Relaxed structures from a DFT study of the etch step *RuO2 + *Cl → RuO2Cl(g) (the Ru is an adatom, and takes Cl from the terrace) on Ru(0001) with 1.0 Cl per nm² on its terrace

They can include metastable forms and reference structures, such as a clean host or a free molecule. Learned potentials proposed many of the starting structures, and made any amorphous part.

A slab (ClO2Ru65), relaxed in r2SCAN+rVV10 with the first 32 atoms held:
68
Lattice="10.788 0 0 -5.394 9.3427 0 0 0 20" pbc="T T F"
Ru 0 1.557 6
Ru 2.697 1.557 6
Ru 5.394 1.557 6
Ru 8.091 1.557 6
Ru -1.348 3.893 6
Ru 1.349 3.893 6
Ru 4.046 3.893 6
Ru 6.743 3.893 6
Ru -2.697 6.229 6
Ru 0 6.229 6
Ru 2.697 6.229 6
Ru 5.394 6.229 6
Ru -4.045 8.564 6
Ru -1.348 8.564 6
Ru 1.349 8.564 6
Ru 4.046 8.564 6
Ru 1.349 0.779 8.126
Ru 4.045 0.779 8.126
Ru 6.743 0.779 8.126
Ru 9.44 0.779 8.126
Ru 0 3.114 8.126
Ru 2.697 3.114 8.126
Ru 5.394 3.114 8.126
Ru 8.091 3.114 8.126
Ru -1.348 5.45 8.126
Ru 1.349 5.45 8.126
Ru 4.046 5.45 8.126
Ru 6.743 5.45 8.126
Ru -2.697 7.786 8.126
Ru 0 7.786 8.126
Ru 2.697 7.786 8.126
Ru 5.394 7.786 8.126
Ru 6.74 3.888 10.246
Ru -2.699 6.223 10.231
Ru -0.027 6.237 10.216
Ru 5.415 6.247 10.208
Ru -1.364 8.568 10.249
Ru -0.002 1.543 10.263
Ru 2.686 1.571 10.268
Ru 5.39 1.554 10.253
Ru 8.095 1.554 10.258
Ru -1.355 3.892 10.257
Ru 1.359 3.886 10.263
Ru 4.031 3.879 10.262
Ru 2.692 6.23 10.255
Ru -4.042 8.572 10.26
Ru 1.37 8.554 10.261
Ru 4.025 8.558 10.261
Ru 1.326 0.782 12.303
Ru 4.042 0.772 12.307
Ru 6.742 0.766 12.321
Ru 9.437 0.77 12.304
Ru -0.043 3.086 12.305
Ru 5.437 3.127 12.297
Ru 8.089 3.124 12.297
Ru -1.344 5.44 12.289
Ru 1.14 5.397 12.309
Ru 4.242 5.404 12.298
Ru 6.723 5.451 12.287
Ru -2.73 7.742 12.29
Ru -0.034 7.806 12.297
Ru 5.422 7.811 12.289
Ru 2.678 3.13 12.488
Ru 2.72 7.782 12.464
Ru 2.694 5.508 14.069
Cl -0.017 9.327 14.229
O 2.705 3.665 14.378
O 2.73 7.337 14.381

A slab (ClO2Ru65), relaxed in r2SCAN+rVV10 with the first 32 atoms held:
68
Lattice="10.788 0 0 -5.394 9.3427 0 0 0 20" pbc="T T F"
Ru 0 1.557 6
Ru 2.697 1.557 6
Ru 5.394 1.557 6
Ru 8.091 1.557 6
Ru -1.348 3.893 6
Ru 1.349 3.893 6
Ru 4.046 3.893 6
Ru 6.743 3.893 6
Ru -2.697 6.229 6
Ru 0 6.229 6
Ru 2.697 6.229 6
Ru 5.394 6.229 6
Ru -4.045 8.564 6
Ru -1.348 8.564 6
Ru 1.349 8.564 6
Ru 4.046 8.564 6
Ru 1.349 0.779 8.126
Ru 4.045 0.779 8.126
Ru 6.743 0.779 8.126
Ru 9.44 0.779 8.126
Ru 0 3.114 8.126
Ru 2.697 3.114 8.126
Ru 5.394 3.114 8.126
Ru 8.091 3.114 8.126
Ru -1.348 5.45 8.126
Ru 1.349 5.45 8.126
Ru 4.046 5.45 8.126
Ru 6.743 5.45 8.126
Ru -2.697 7.786 8.126
Ru 0 7.786 8.126
Ru 2.697 7.786 8.126
Ru 5.394 7.786 8.126
Ru -2.702 6.219 10.229
Ru -0.024 6.244 10.205
Ru 5.419 6.246 10.212
Ru 5.391 1.546 10.258
Ru 0.003 1.552 10.264
Ru 2.696 1.565 10.256
Ru 8.086 1.551 10.262
Ru -1.346 3.882 10.255
Ru 1.358 3.876 10.255
Ru 4.03 3.881 10.262
Ru 6.744 3.892 10.25
Ru 2.691 6.232 10.256
Ru -4.048 8.571 10.261
Ru -1.359 8.578 10.25
Ru 1.375 8.564 10.272
Ru 4.028 8.552 10.265
Ru 1.334 0.793 12.3
Ru 4.047 0.817 12.296
Ru 6.758 0.785 12.308
Ru 9.431 0.766 12.305
Ru -0.036 3.078 12.306
Ru 5.431 3.089 12.303
Ru 8.085 3.097 12.297
Ru 1.179 5.389 12.281
Ru 4.244 5.403 12.304
Ru 6.702 5.436 12.285
Ru -1.332 5.456 12.303
Ru -2.7 7.764 12.307
Ru -0.035 7.808 12.288
Ru 5.412 7.807 12.292
Ru 2.699 3.104 12.517
Ru 2.702 7.809 12.479
Ru 2.685 5.496 14.069
Cl -1.356 7.016 14.241
O 2.682 3.664 14.404
O 2.668 7.321 14.392

A slab (ClO2Ru65), relaxed in r2SCAN+rVV10 with the first 32 atoms held:
68
Lattice="10.788 0 0 -5.394 9.3427 0 0 0 20" pbc="T T F"
Ru 0 1.557 6
Ru 2.697 1.557 6
Ru 5.394 1.557 6
Ru 8.091 1.557 6
Ru -1.348 3.893 6
Ru 1.349 3.893 6
Ru 4.046 3.893 6
Ru 6.743 3.893 6
Ru -2.697 6.229 6
Ru 0 6.229 6
Ru 2.697 6.229 6
Ru 5.394 6.229 6
Ru -4.045 8.564 6
Ru -1.348 8.564 6
Ru 1.349 8.564 6
Ru 4.046 8.564 6
Ru 1.349 0.779 8.126
Ru 4.045 0.779 8.126
Ru 6.743 0.779 8.126
Ru 9.44 0.779 8.126
Ru 0 3.114 8.126
Ru 2.697 3.114 8.126
Ru 5.394 3.114 8.126
Ru 8.091 3.114 8.126
Ru -1.348 5.45 8.126
Ru 1.349 5.45 8.126
Ru 4.046 5.45 8.126
Ru 6.743 5.45 8.126
Ru -2.697 7.786 8.126
Ru 0 7.786 8.126
Ru 2.697 7.786 8.126
Ru 5.394 7.786 8.126
Ru -1.35 3.89 10.226
Ru -2.695 6.228 10.237
Ru 5.416 6.247 10.212
Ru -0.033 6.256 10.208
Ru 0.007 1.548 10.259
Ru 5.389 1.547 10.256
Ru 2.698 1.563 10.256
Ru 8.084 1.552 10.257
Ru 1.36 3.871 10.264
Ru 4.035 3.878 10.268
Ru 6.736 3.886 10.251
Ru 2.693 6.231 10.258
Ru -4.039 8.569 10.26
Ru -1.356 8.575 10.256
Ru 1.368 8.559 10.27
Ru 4.024 8.554 10.267
Ru 9.431 0.738 12.294
Ru 1.352 0.77 12.299
Ru 4.046 0.784 12.306
Ru 6.741 0.766 12.305
Ru -0.036 3.099 12.312
Ru 5.424 3.083 12.303
Ru 8.082 3.12 12.322
Ru 1.201 5.426 12.268
Ru 4.241 5.405 12.306
Ru -1.332 5.452 12.313
Ru 6.702 5.469 12.276
Ru -2.705 7.776 12.294
Ru -0.034 7.818 12.287
Ru 5.424 7.816 12.291
Ru 2.706 3.112 12.504
Ru 2.699 7.813 12.484
Ru 2.68 5.518 14.076
Cl -1.364 3.887 14.246
O 2.674 3.675 14.383
O 2.668 7.342 14.405

A slab (ClO2Ru65), relaxed in r2SCAN+rVV10 with the first 32 atoms held:
68
Lattice="10.788 0 0 -5.394 9.3427 0 0 0 22.5" pbc="T T F"
Ru 0 1.557 6
Ru 2.697 1.557 6
Ru 5.394 1.557 6
Ru 8.091 1.557 6
Ru -1.348 3.893 6
Ru 1.349 3.893 6
Ru 4.046 3.893 6
Ru 6.743 3.893 6
Ru -2.697 6.229 6
Ru 0 6.229 6
Ru 2.697 6.229 6
Ru 5.394 6.229 6
Ru -4.045 8.564 6
Ru -1.348 8.564 6
Ru 1.349 8.564 6
Ru 4.046 8.564 6
Ru 1.349 0.779 8.126
Ru 4.045 0.779 8.126
Ru 6.743 0.779 8.126
Ru 9.44 0.779 8.126
Ru 0 3.114 8.126
Ru 2.697 3.114 8.126
Ru 5.394 3.114 8.126
Ru 8.091 3.114 8.126
Ru -1.348 5.45 8.126
Ru 1.349 5.45 8.126
Ru 4.046 5.45 8.126
Ru 6.743 5.45 8.126
Ru -2.697 7.786 8.126
Ru 0 7.786 8.126
Ru 2.697 7.786 8.126
Ru 5.394 7.786 8.126
Ru 6.739 3.889 10.246
Ru -2.699 6.223 10.231
Ru -0.027 6.237 10.216
Ru 5.415 6.247 10.208
Ru -1.364 8.569 10.248
Ru -0.001 1.543 10.263
Ru 2.686 1.571 10.269
Ru 5.39 1.554 10.253
Ru 8.095 1.555 10.258
Ru -1.356 3.892 10.257
Ru 1.359 3.886 10.263
Ru 4.03 3.879 10.262
Ru 2.692 6.23 10.255
Ru -4.042 8.572 10.26
Ru 1.37 8.554 10.261
Ru 4.025 8.558 10.261
Ru 1.326 0.782 12.303
Ru 4.042 0.772 12.307
Ru 6.742 0.766 12.322
Ru 9.437 0.771 12.304
Ru -0.043 3.086 12.305
Ru 5.438 3.127 12.297
Ru 8.089 3.124 12.297
Ru -1.344 5.44 12.288
Ru 1.14 5.396 12.309
Ru 4.241 5.404 12.297
Ru 6.723 5.452 12.287
Ru -2.729 7.743 12.29
Ru -0.035 7.807 12.296
Ru 5.423 7.81 12.289
Ru 2.677 3.131 12.489
Ru 2.72 7.781 12.463
Ru 2.695 5.509 14.068
Cl -0.016 9.326 14.229
O 2.706 3.667 14.378
O 2.731 7.337 14.382

A slab (ClO2Ru65), relaxed in r2SCAN+rVV10 with the first 32 atoms held:
68
Lattice="10.788 0 0 -5.394 9.3427 0 0 0 22.5" pbc="T T F"
Ru 0 1.557 6
Ru 2.697 1.557 6
Ru 5.394 1.557 6
Ru 8.091 1.557 6
Ru -1.348 3.893 6
Ru 1.349 3.893 6
Ru 4.046 3.893 6
Ru 6.743 3.893 6
Ru -2.697 6.229 6
Ru 0 6.229 6
Ru 2.697 6.229 6
Ru 5.394 6.229 6
Ru -4.045 8.564 6
Ru -1.348 8.564 6
Ru 1.349 8.564 6
Ru 4.046 8.564 6
Ru 1.349 0.779 8.126
Ru 4.045 0.779 8.126
Ru 6.743 0.779 8.126
Ru 9.44 0.779 8.126
Ru 0 3.114 8.126
Ru 2.697 3.114 8.126
Ru 5.394 3.114 8.126
Ru 8.091 3.114 8.126
Ru -1.348 5.45 8.126
Ru 1.349 5.45 8.126
Ru 4.046 5.45 8.126
Ru 6.743 5.45 8.126
Ru -2.697 7.786 8.126
Ru 0 7.786 8.126
Ru 2.697 7.786 8.126
Ru 5.394 7.786 8.126
Ru 2.691 1.525 10.24
Ru 0.005 1.568 10.249
Ru 5.388 1.561 10.248
Ru -1.35 3.901 10.246
Ru 4.071 3.914 10.24
Ru -0.008 6.226 10.246
Ru 2.69 6.219 10.249
Ru 5.395 6.231 10.248
Ru -4.047 8.562 10.249
Ru 8.095 1.561 10.255
Ru 1.329 3.904 10.261
Ru 6.743 3.891 10.251
Ru -2.706 6.234 10.26
Ru -1.347 8.564 10.251
Ru 1.347 8.559 10.255
Ru 4.05 8.562 10.272
Ru 4.069 0.753 12.305
Ru 6.732 0.785 12.291
Ru 9.414 0.776 12.301
Ru 2.848 3.027 12.295
Ru 5.429 3.106 12.305
Ru 8.095 3.122 12.302
Ru -1.358 5.455 12.295
Ru 6.717 5.452 12.298
Ru -2.711 7.806 12.298
Ru -0.005 7.778 12.302
Ru 2.688 7.809 12.301
Ru 5.394 7.785 12.302
Ru 1.342 0.797 12.393
Ru -0.076 3.091 12.411
Ru 4.026 5.447 12.393
Ru 1.33 5.528 12.411
O 0.613 1.966 13.91
O 2.649 5.493 13.911
Ru 1.684 3.699 14.125
Cl 2.305 3.341 16.254

A slab (ClO2Ru65), relaxed in r2SCAN+rVV10 with the first 32 atoms held:
68
Lattice="10.788 0 0 -5.394 9.3427 0 0 0 22.5" pbc="T T F"
Ru 0 1.557 6
Ru 2.697 1.557 6
Ru 5.394 1.557 6
Ru 8.091 1.557 6
Ru -1.348 3.893 6
Ru 1.349 3.893 6
Ru 4.046 3.893 6
Ru 6.743 3.893 6
Ru -2.697 6.229 6
Ru 0 6.229 6
Ru 2.697 6.229 6
Ru 5.394 6.229 6
Ru -4.045 8.564 6
Ru -1.348 8.564 6
Ru 1.349 8.564 6
Ru 4.046 8.564 6
Ru 1.349 0.779 8.126
Ru 4.045 0.779 8.126
Ru 6.743 0.779 8.126
Ru 9.44 0.779 8.126
Ru 0 3.114 8.126
Ru 2.697 3.114 8.126
Ru 5.394 3.114 8.126
Ru 8.091 3.114 8.126
Ru -1.348 5.45 8.126
Ru 1.349 5.45 8.126
Ru 4.046 5.45 8.126
Ru 6.743 5.45 8.126
Ru -2.697 7.786 8.126
Ru 0 7.786 8.126
Ru 2.697 7.786 8.126
Ru 5.394 7.786 8.126
Ru 2.696 1.526 10.194
Ru 5.396 1.567 10.249
Ru 1.352 3.903 10.24
Ru 4.036 3.9 10.239
Ru 0.003 6.23 10.25
Ru -4.051 8.562 10.245
Ru -1.349 8.562 10.245
Ru -0.007 1.566 10.25
Ru 8.089 1.562 10.251
Ru -1.341 3.887 10.264
Ru 6.729 3.886 10.264
Ru -2.699 6.239 10.275
Ru 2.694 6.233 10.27
Ru 5.385 6.231 10.25
Ru 1.346 8.571 10.253
Ru 4.043 8.572 10.254
Ru 1.353 0.767 12.285
Ru 4.037 0.766 12.287
Ru 6.719 0.822 12.299
Ru 9.457 0.821 12.298
Ru 2.697 2.982 12.319
Ru 8.086 3.104 12.303
Ru -1.372 5.474 12.289
Ru 6.759 5.475 12.29
Ru -2.698 7.833 12.297
Ru 0.016 7.807 12.297
Ru 2.694 7.796 12.311
Ru 5.374 7.807 12.297
Ru -0.035 3.142 12.397
Ru 5.425 3.142 12.399
Ru 1.242 5.596 12.458
Ru 4.145 5.594 12.456
O 0.667 4.344 13.881
O 4.722 4.343 13.88
Ru 2.693 4.263 14.136
Cl 2.694 3.504 16.253

A slab (ClO2Ru65), relaxed in r2SCAN+rVV10 with the first 32 atoms held:
68
Lattice="10.788 0 0 -5.394 9.3427 0 0 0 22.5" pbc="T T F"
Ru 0 1.557 6
Ru 2.697 1.557 6
Ru 5.394 1.557 6
Ru 8.091 1.557 6
Ru -1.348 3.893 6
Ru 1.349 3.893 6
Ru 4.046 3.893 6
Ru 6.743 3.893 6
Ru -2.697 6.229 6
Ru 0 6.229 6
Ru 2.697 6.229 6
Ru 5.394 6.229 6
Ru -4.045 8.564 6
Ru -1.348 8.564 6
Ru 1.349 8.564 6
Ru 4.046 8.564 6
Ru 1.349 0.779 8.126
Ru 4.045 0.779 8.126
Ru 6.743 0.779 8.126
Ru 9.44 0.779 8.126
Ru 0 3.114 8.126
Ru 2.697 3.114 8.126
Ru 5.394 3.114 8.126
Ru 8.091 3.114 8.126
Ru -1.348 5.45 8.126
Ru 1.349 5.45 8.126
Ru 4.046 5.45 8.126
Ru 6.743 5.45 8.126
Ru -2.697 7.786 8.126
Ru 0 7.786 8.126
Ru 2.697 7.786 8.126
Ru 5.394 7.786 8.126
Ru 2.694 1.547 10.246
Ru 0.003 1.553 10.229
Ru -1.356 3.906 10.239
Ru 4.055 3.901 10.215
Ru 6.748 3.886 10.242
Ru 5.386 1.554 10.25
Ru 8.087 1.557 10.25
Ru 1.344 3.905 10.27
Ru -2.695 6.237 10.261
Ru 0.005 6.222 10.267
Ru 2.666 6.225 10.279
Ru 5.399 6.238 10.251
Ru -4.045 8.57 10.257
Ru -1.355 8.567 10.261
Ru 1.345 8.564 10.25
Ru 4.041 8.561 10.264
Ru 4.05 0.762 12.307
Ru 6.731 0.768 12.29
Ru 9.412 0.757 12.298
Ru 2.847 3.047 12.325
Ru 5.399 3.122 12.313
Ru 8.11 3.101 12.287
Ru 6.753 5.441 12.31
Ru -1.37 5.458 12.298
Ru 4.086 5.479 12.29
Ru -2.696 7.819 12.296
Ru -0.011 7.803 12.304
Ru 2.683 7.807 12.3
Ru 5.381 7.81 12.29
Ru 1.34 0.801 12.407
Ru -0.146 3.028 12.359
Ru 1.337 5.577 12.445
O 0.48 1.908 13.954
Ru 1.475 3.635 14.08
Cl 5.435 4.685 14.251
O 1.596 5.433 14.42
